Relaxed surfaces of DyCrO3 (Pnma)

Miller indices refer to the conventional cell with roughly a = 5.5 Å, b = 7.5 Å, c = 5.2 Å. A slab's termination, or an adsorbate's site, needn't be the most stable one. Unless it was free, the lattice is the bulk crystal's, which may come from another functional.

A (121) slab with H added as an adsorbate (12 Cr, 12 Dy, 1 H and 36 O atoms, net moment 1 μB), relaxed in r2SCAN+U with the first 19 atoms held:
61
Lattice="7.6135 0 0 -0.4184 10.7052 0 0 0 22.9866" pbc="T T F"
O 3.702 1.759 6.638
O 7.161 8.913 6.608
O 7.464 3.466 6.678
O 3.887 7.094 6.705
O 1.928 5.161 7.047
Dy 1.912 2.827 7.393
Dy 5.578 2.728 7.483
Cr 3.995 0.127 7.606
O 5.962 0.517 7.638
Cr 0.091 5.126 7.604
Cr 3.725 5.467 7.644
O 1.767 10.134 7.618
Cr -0.185 10.45 7.567
Dy 5.749 7.78 7.748
Dy 2.049 7.93 7.703
O 5.718 5.293 7.949
O 0.212 6.927 8.531
O 3.553 3.7 8.649
O 4.122 9.1 8.614
O 0.763 1.459 8.71
O 3.202 6.467 9.156
O 3.769 0.888 9.322
O 0.484 4.278 9.254
O 7.166 9.609 9.258
O 5.917 2.574 9.678
Dy 5.845 0.151 9.944
Dy 1.875 0.059 10.146
Cr 0.204 2.621 10.229
O 5.705 7.394 10.249
Cr 0.001 7.954 10.249
Cr 3.796 7.978 10.242
O 1.895 8.554 10.236
Cr 4.018 2.622 10.25
Dy 6.126 5.166 10.377
Dy 2.229 5.057 10.56
O 2.099 2.614 10.808
O 4.278 4.254 11.184
O 7.508 0.979 11.276
O 0.474 6.332 11.257
O 4.383 9.497 11.34
O 7.286 3.768 11.786
O 4.413 1.589 11.941
O 3.478 6.865 11.871
O -0.226 8.992 11.976
O 1.87 10.64 12.53
Dy 5.521 8.019 12.789
Dy 1.86 8.149 12.759
Cr 0.318 0.063 12.875
O 2.041 4.696 12.91
Cr 0.189 5.509 12.948
O 5.874 5.844 12.882
Cr 3.863 10.485 12.855
Dy 6.183 2.37 13.039
Dy 2.397 2.513 12.967
Cr 3.978 5.288 13.047
O 6.097 0.06 13.444
O 0.564 1.749 13.807
O 3.701 8.87 13.802
O 0.517 7.007 13.943
O 4.356 3.417 14.117
H 4.316 3.647 15.05

A (121) slab with H added as an adsorbate (12 Cr, 12 Dy, 1 H and 36 O atoms, net moment 1 μB), relaxed in r2SCAN+U with the first 19 atoms held:
61
Lattice="7.6135 0 0 -0.4184 10.7052 0 0 0 22.9866" pbc="T T F"
O 3.702 1.759 6.638
O 7.161 8.913 6.608
O 7.464 3.466 6.678
O 3.887 7.094 6.705
O 1.928 5.161 7.047
Dy 1.912 2.827 7.393
Dy 5.578 2.728 7.483
Cr 3.995 0.127 7.606
O 5.962 0.517 7.638
Cr 0.091 5.126 7.604
Cr 3.725 5.467 7.644
O 1.767 10.134 7.618
Cr -0.185 10.45 7.567
Dy 5.749 7.78 7.748
Dy 2.049 7.93 7.703
O 5.718 5.293 7.949
O 0.212 6.927 8.531
O 3.553 3.7 8.649
O 4.122 9.1 8.614
O 0.765 1.457 8.703
O 0.482 4.275 9.238
O 3.198 6.467 9.153
O 3.753 0.888 9.32
O 7.166 9.611 9.27
O 5.904 2.62 9.67
Dy 5.847 0.165 9.983
Dy 1.827 0.068 10.205
Cr 0.199 2.604 10.234
Cr 4.006 2.601 10.214
O 5.709 7.367 10.241
Dy 6.172 5.156 10.33
Cr 0.003 7.952 10.253
Cr 3.806 7.966 10.253
O 1.903 8.549 10.277
Dy 2.189 5.054 10.514
O 2.116 2.611 10.798
O 4.269 4.299 11.172
O 0.454 6.299 11.242
O 7.494 1.036 11.278
O 4.434 9.447 11.365
O 4.431 1.489 11.819
O 7.294 3.744 11.799
O 3.491 6.805 11.89
O -0.219 8.946 11.972
O 1.906 10.639 12.576
Dy 5.553 7.964 12.795
Dy 1.854 8.122 12.774
Dy 2.527 2.457 12.948
O 2.084 4.656 12.852
Cr 4.04 5.08 12.872
Cr 0.197 5.436 12.925
O 5.85 5.768 12.882
Cr 3.883 10.426 12.882
Dy 6.093 2.316 12.986
Cr -0.062 10.608 13.068
O 6.051 0.098 13.533
O 4.338 3.397 13.8
O 3.725 8.796 13.81
O 0.497 6.937 13.92
O 0.608 1.781 14.076
H 0.561 1.597 15.019

A (121) slab with H added as an adsorbate (12 Cr, 12 Dy, 1 H and 36 O atoms, net moment 1 μB), relaxed in r2SCAN+U with the first 19 atoms held:
61
Lattice="7.6135 0 0 -0.4184 10.7052 0 0 0 22.9866" pbc="T T F"
O 3.702 1.759 6.638
O 7.161 8.913 6.608
O 7.464 3.466 6.678
O 3.887 7.094 6.705
O 1.928 5.161 7.047
Dy 1.912 2.827 7.393
Dy 5.578 2.728 7.483
Cr 3.995 0.127 7.606
O 5.962 0.517 7.638
Cr 0.091 5.126 7.604
Cr 3.725 5.467 7.644
O 1.767 10.134 7.618
Cr -0.185 10.45 7.567
Dy 5.749 7.78 7.748
Dy 2.049 7.93 7.703
O 5.718 5.293 7.949
O 0.212 6.927 8.531
O 3.553 3.7 8.649
O 4.122 9.1 8.614
O 0.765 1.468 8.71
O 3.193 6.47 9.149
O 3.771 0.898 9.303
O 0.488 4.292 9.271
O 7.161 9.601 9.267
O 5.935 2.589 9.669
Dy 5.838 0.173 9.963
Dy 1.88 0.085 10.142
Cr 0.22 2.62 10.249
Cr 4.026 2.619 10.238
Cr 3.798 7.971 10.224
O 5.705 7.385 10.253
Cr -0.008 7.955 10.264
O 1.892 8.557 10.264
Dy 6.12 5.156 10.356
Dy 2.264 5.043 10.571
O 2.117 2.612 10.822
O 4.293 4.267 11.141
O 7.554 0.941 11.241
O 0.525 6.366 11.321
O 4.365 9.479 11.333
O 4.473 1.508 11.834
O 7.267 3.785 11.805
O 3.504 6.85 11.872
O -0.242 8.923 12.06
O 1.874 10.616 12.517
Dy 1.896 8.184 12.665
Dy 5.437 7.988 12.752
Cr 3.864 10.488 12.844
Cr 0.305 0.092 12.892
O 2.033 4.664 12.908
Cr 0.201 5.366 12.888
O 5.931 5.832 12.916
Dy 2.48 2.491 13.027
Dy 6.072 2.388 13.112
Cr 4.021 5.168 13.108
O 6.078 0.06 13.449
O 0.558 1.75 13.808
O 3.66 8.862 13.795
O 4.325 3.354 13.951
O 0.669 6.912 14.079
H 1.075 6.638 14.909

A (121) slab with H added as an adsorbate (12 Cr, 12 Dy, 1 H and 36 O atoms, net moment 1 μB), relaxed in r2SCAN+U with the first 19 atoms held:
61
Lattice="7.6135 0 0 -0.4184 10.7052 0 0 0 22.9866" pbc="T T F"
O 3.702 1.759 6.638
O 7.161 8.913 6.608
O 7.464 3.466 6.678
O 3.887 7.094 6.705
O 1.928 5.161 7.047
Dy 1.912 2.827 7.393
Dy 5.578 2.728 7.483
Cr 3.995 0.127 7.606
O 5.962 0.517 7.638
Cr 0.091 5.126 7.604
Cr 3.725 5.467 7.644
O 1.767 10.134 7.618
Cr -0.185 10.45 7.567
Dy 5.749 7.78 7.748
Dy 2.049 7.93 7.703
O 5.718 5.293 7.949
O 0.212 6.927 8.531
O 3.553 3.7 8.649
O 4.122 9.1 8.614
O 0.765 1.462 8.698
O 0.486 4.282 9.237
O 3.207 6.464 9.161
O 3.747 0.882 9.331
O 7.154 9.605 9.251
O 5.899 2.633 9.665
Dy 5.837 0.164 9.989
Dy 1.8 0.079 10.217
Cr 0.197 2.606 10.232
Cr 4.004 2.595 10.238
Cr 0.016 7.963 10.211
Dy 6.158 5.14 10.322
O 5.727 7.374 10.281
Cr 3.812 7.961 10.262
O 1.915 8.552 10.255
Dy 2.189 5.044 10.518
O 2.111 2.601 10.827
O 7.48 1.027 11.237
O 4.252 4.315 11.159
O 0.481 6.341 11.247
O 4.445 9.408 11.417
O 4.494 1.47 11.831
O 7.299 3.782 11.775
O 3.496 6.85 11.918
O -0.17 9.02 11.894
O 1.958 10.596 12.574
Dy 5.732 7.941 12.735
Dy 1.795 8.141 12.686
O 5.859 5.753 12.834
Cr 3.924 10.511 12.826
O 2.071 4.717 12.876
Cr 4.046 5.07 12.877
Cr 0.182 5.45 12.902
Dy 2.431 2.494 13.028
Dy 6.212 2.326 13.071
Cr -0.017 10.692 13.113
O 6.057 0.057 13.542
O 4.362 3.435 13.812
O 0.322 7.078 13.817
O 0.602 1.812 13.909
O 3.759 8.768 13.939
H 3.823 8.987 14.872

A (121) slab with H added as an adsorbate (12 Cr, 12 Dy, 1 H and 36 O atoms, net moment 1 μB), relaxed in r2SCAN+U with the first 19 atoms held:
61
Lattice="7.6135 0 0 -0.4184 10.7052 0 0 0 22.9866" pbc="T T F"
O 3.702 1.759 6.638
O 7.161 8.913 6.608
O 7.464 3.466 6.678
O 3.887 7.094 6.705
O 1.928 5.161 7.047
Dy 1.912 2.827 7.393
Dy 5.578 2.728 7.483
Cr 3.995 0.127 7.606
O 5.962 0.517 7.638
Cr 0.091 5.126 7.604
Cr 3.725 5.467 7.644
O 1.767 10.134 7.618
Cr -0.185 10.45 7.567
Dy 5.749 7.78 7.748
Dy 2.049 7.93 7.703
O 5.718 5.293 7.949
O 0.212 6.927 8.531
O 3.553 3.7 8.649
O 4.122 9.1 8.614
O 0.772 1.472 8.716
O 3.194 6.455 9.152
O 7.147 9.612 9.248
O 3.766 0.902 9.324
O 0.479 4.272 9.252
O 5.914 2.624 9.676
Dy 5.797 0.119 10.019
Dy 1.855 0.068 10.157
Cr 4.018 2.618 10.246
O 5.721 7.374 10.239
Cr 0.002 7.965 10.205
Cr 3.813 7.962 10.249
O 1.899 8.547 10.226
Cr 0.201 2.613 10.256
Dy 6.159 5.156 10.333
Dy 2.187 5.05 10.523
O 2.115 2.618 10.839
O 4.255 4.341 11.171
O 0.477 6.348 11.24
O 7.524 0.967 11.255
O 4.396 9.385 11.389
O 4.5 1.544 11.836
O 7.257 3.779 11.804
O 3.492 6.868 11.918
O -0.202 9.033 11.9
O 1.865 10.625 12.515
Dy 5.634 8.042 12.721
Dy 1.819 8.182 12.65
O 5.857 5.838 12.842
Cr 0.331 0.123 12.895
O 2.07 4.725 12.873
Cr 4.042 5.131 12.879
Cr 0.186 5.498 12.913
Dy 2.489 2.498 13.038
Cr 3.834 10.636 12.969
Dy 6.127 2.386 13.132
O 6.143 0.038 13.485
O 0.592 1.776 13.828
O 0.418 7.098 13.836
O 4.364 3.521 13.856
O 3.683 8.816 13.992
H 3.682 8.95 14.943

A (121) slab with H added as an adsorbate (12 Cr, 12 Dy, 1 H and 36 O atoms, net moment 1 μB), relaxed in r2SCAN+U with the first 19 atoms held:
61
Lattice="7.6135 0 0 -0.4184 10.7052 0 0 0 22.9866" pbc="T T F"
O 3.702 1.759 6.638
O 7.161 8.913 6.608
O 7.464 3.466 6.678
O 3.887 7.094 6.705
O 1.928 5.161 7.047
Dy 1.912 2.827 7.393
Dy 5.578 2.728 7.483
Cr 3.995 0.127 7.606
O 5.962 0.517 7.638
Cr 0.091 5.126 7.604
Cr 3.725 5.467 7.644
O 1.767 10.134 7.618
Cr -0.185 10.45 7.567
Dy 5.749 7.78 7.748
Dy 2.049 7.93 7.703
O 5.718 5.293 7.949
O 0.212 6.927 8.531
O 3.553 3.7 8.649
O 4.122 9.1 8.614
O 0.765 1.465 8.706
O 3.182 6.464 9.147
O 3.77 0.911 9.311
O 0.476 4.271 9.262
O 7.16 9.613 9.258
O 5.92 2.586 9.676
Dy 5.839 0.165 9.961
Dy 1.876 0.07 10.139
Cr 0.209 2.598 10.249
Cr 4.019 2.619 10.25
Cr 3.794 7.961 10.218
O 1.901 8.557 10.248
O 5.699 7.384 10.252
Cr 0.003 7.948 10.25
Dy 6.206 5.184 10.374
Dy 2.177 5.073 10.561
O 2.115 2.602 10.823
O 4.287 4.322 11.174
O 7.552 0.925 11.251
O 0.504 6.393 11.258
O 4.375 9.466 11.324
O 7.26 3.723 11.797
O 4.47 1.515 11.858
O 3.495 6.812 11.865
O -0.24 8.92 12.044
O 1.876 10.58 12.511
Dy 5.459 7.961 12.723
Dy 1.858 8.118 12.664
Cr 3.864 10.452 12.84
Cr 0.309 0.046 12.888
O 2.111 4.633 12.87
Cr 4.056 5.043 12.906
O 5.84 5.789 12.929
Dy 2.457 2.455 13.017
Dy 6.135 2.362 13.137
Cr 0.164 5.231 13.069
O 6.078 0.032 13.453
O 0.579 1.688 13.83
O 3.663 8.808 13.767
O 4.339 3.423 13.883
O 0.612 6.94 14.122
H 0.79 6.799 15.055

A (121) slab (12 Cr, 12 Dy and 36 O atoms), relaxed in r2SCAN+U with the first 19 atoms held:
60
Lattice="7.6135 0 0 -0.4184 10.7052 0 0 0 22.9866" pbc="T T F"
O 3.702 1.759 6.638
O 7.161 8.913 6.608
O 7.464 3.466 6.678
O 3.887 7.094 6.705
O 1.928 5.161 7.047
Dy 1.912 2.827 7.393
Dy 5.578 2.728 7.483
Cr 3.995 0.127 7.606
O 5.962 0.517 7.638
Cr 0.091 5.126 7.604
Cr 3.725 5.467 7.644
O 1.767 10.134 7.618
Cr -0.185 10.45 7.567
Dy 5.749 7.78 7.748
Dy 2.049 7.93 7.703
O 5.718 5.293 7.949
O 0.212 6.927 8.531
O 3.553 3.7 8.649
O 4.122 9.1 8.614
O 0.768 1.461 8.709
O 0.475 4.268 9.246
O 3.197 6.464 9.15
O 3.765 0.902 9.316
O 7.161 9.608 9.255
O 5.912 2.6 9.674
Dy 5.837 0.158 9.97
Dy 1.866 0.057 10.158
Cr 0.205 2.61 10.247
Cr 4.011 2.61 10.247
O 5.706 7.382 10.241
Cr -0.004 7.963 10.247
Cr 3.802 7.962 10.247
Dy 6.157 5.163 10.336
O 1.898 8.544 10.251
Dy 2.185 5.061 10.525
O 2.11 2.621 10.819
O 7.547 0.953 11.247
O 4.258 4.318 11.177
O 0.444 6.319 11.241
O 4.407 9.46 11.343
O 4.47 1.519 11.844
O 7.255 3.758 11.784
O 3.481 6.825 11.879
O -0.222 8.999 11.962
O 1.885 10.633 12.544
Dy 1.855 8.143 12.747
Dy 5.555 7.996 12.792
Cr 3.878 10.457 12.85
Cr 0.318 0.094 12.889
O 2.06 4.702 12.856
Cr 4.027 5.092 12.888
Cr 0.176 5.475 12.927
O 5.837 5.792 12.876
Dy 2.444 2.491 13.01
Dy 6.11 2.391 13.101
O 6.095 0.058 13.445
O 0.558 1.754 13.816
O 3.716 8.83 13.788
O 4.32 3.46 13.855
O 0.442 7.011 13.888
